Relaxed structures from a DFT study of HBr adsorbed on β-Si3N4(0001) with 6.0 F and 6.0 NH per nm²

They can include metastable forms and reference structures, such as a clean host or a free molecule. Learned potentials proposed many of the starting structures, and made any amorphous part.

A slab (BrF9H28N60Si45), relaxed in r2SCAN+rVV10 with the first 60 atoms held:
143
Lattice="13.1581 0 0 -6.5791 11.3953 0 0 0 25" pbc="T T F"
H 10.907 0.976 5
H 6.859 1.361 5
H 1.971 1.461 5
H 4.328 4.775 5
H 0.28 5.159 5
H 8.55 5.26 5
H -2.251 8.573 5
H 6.859 8.957 5
H 1.971 9.058 5
H 4.546 1.866 5.36
H -0.657 2.727 5.36
H 9.268 3.005 5.359
H -2.033 5.664 5.36
H 5.922 6.525 5.36
H 2.689 6.803 5.359
H 4.546 9.463 5.36
H -0.657 10.323 5.36
H -3.89 10.602 5.359
N 8.772 0 6.197
Si 10.487 0.212 6.197
Si 7.731 1.379 6.197
Si 1.52 2.207 6.197
N -0.203 2.392 6.197
N 4.609 2.426 6.197
N 8.752 2.779 6.197
N 2.193 3.798 6.197
Si 3.908 4.011 6.197
Si 1.152 5.177 6.197
Si 8.099 6.006 6.197
N -1.97 6.225 6.197
N 6.376 6.191 6.197
N 2.173 6.577 6.197
N -4.386 7.597 6.197
Si -2.672 7.809 6.197
Si 7.731 8.975 6.197
Si 1.52 9.804 6.197
N -0.203 9.989 6.197
N 4.609 10.023 6.197
N -4.406 10.375 6.197
N 4.386 0 7.649
N 10.985 1.02 7.649
N 1.97 1.372 7.649
N 6.782 1.406 7.649
Si 5.059 1.591 7.649
Si -1.152 2.42 7.649
Si 9.251 3.586 7.649
N -2.193 3.799 7.649
N 4.406 4.818 7.649
N 0.203 5.205 7.649
N 8.549 5.171 7.649
Si -1.52 5.389 7.649
Si 5.427 6.218 7.649
Si 2.672 7.384 7.649
N 4.386 7.597 7.649
N -2.173 8.617 7.649
N 1.97 8.969 7.649
N 6.782 9.003 7.649
Si 5.059 9.188 7.649
Si -1.152 10.017 7.649
Si -3.908 11.183 7.649
N 8.771 0 9.104
Si 10.488 0.202 9.092
Si 7.738 1.386 9.093
Si 1.51 2.21 9.093
N -0.218 2.386 9.103
N 4.622 2.415 9.104
N 8.755 2.794 9.103
N 2.194 3.798 9.104
Si 3.91 3.999 9.093
Si 1.161 5.184 9.092
Si 8.088 6.01 9.092
N -1.958 6.215 9.103
N 6.36 6.186 9.105
N 2.177 6.592 9.105
N -4.386 7.598 9.104
Si -2.669 7.8 9.092
Si 7.739 8.983 9.093
Si 1.509 9.807 9.093
N -0.219 9.984 9.105
N 4.621 10.012 9.105
N -4.404 10.391 9.103
N 10.949 1.027 10.536
N 1.99 1.397 10.537
N 6.793 1.376 10.539
N 4.373 4.822 10.539
N 0.215 5.17 10.536
N 8.574 5.198 10.535
N -2.207 8.623 10.538
N 1.992 8.996 10.538
N 6.794 8.973 10.539
Si 5.075 1.588 10.572
Si -1.164 2.406 10.568
Si 9.246 3.604 10.566
Si -1.501 5.386 10.567
Si 5.416 6.203 10.572
Si 2.664 7.401 10.572
Si 5.076 9.185 10.572
Si -1.162 10.003 10.573
Si -3.914 11.199 10.569
N 4.386 0 10.669
N -2.192 3.799 10.665
N 4.386 7.596 10.674
N -0.146 2.357 11.943
N 4.602 2.491 11.949
N 8.698 2.746 11.941
N 6.438 6.151 11.946
N -1.969 6.292 11.943
N 2.108 6.541 11.946
N -0.145 9.953 11.95
N 4.611 10.096 11.946
N -4.461 10.338 11.946
Si 10.463 0.23 11.981
Si 7.733 1.357 11.979
Si 1.539 2.217 11.982
Si 3.884 4.023 11.984
Si 1.147 5.148 11.982
Si 8.124 6.015 11.981
Si -2.693 7.82 11.98
Si 7.73 8.949 11.982
Si 1.541 9.816 11.983
N 8.771 0.001 12.133
N 2.191 3.796 12.135
N 8.772 7.595 12.133
H 4.552 1.938 12.799
H -0.613 2.593 12.81
H 9.132 3.034 12.809
H -1.935 5.771 12.81
H 5.97 6.381 12.814
H 2.548 6.825 12.812
H 4.629 9.57 12.811
H -0.616 10.195 12.816
H -3.979 10.602 12.797
F 10.924 1.07 13.256
F 2.022 1.397 13.259
F 6.794 1.363 13.267
F 4.343 4.87 13.254
F 0.187 5.127 13.255
F 8.622 5.196 13.255
F -2.235 8.647 13.263
F 6.774 8.929 13.259
F 2.045 8.997 13.255
Br 4.739 0.108 15.007
H -2.97 10.773 15.462
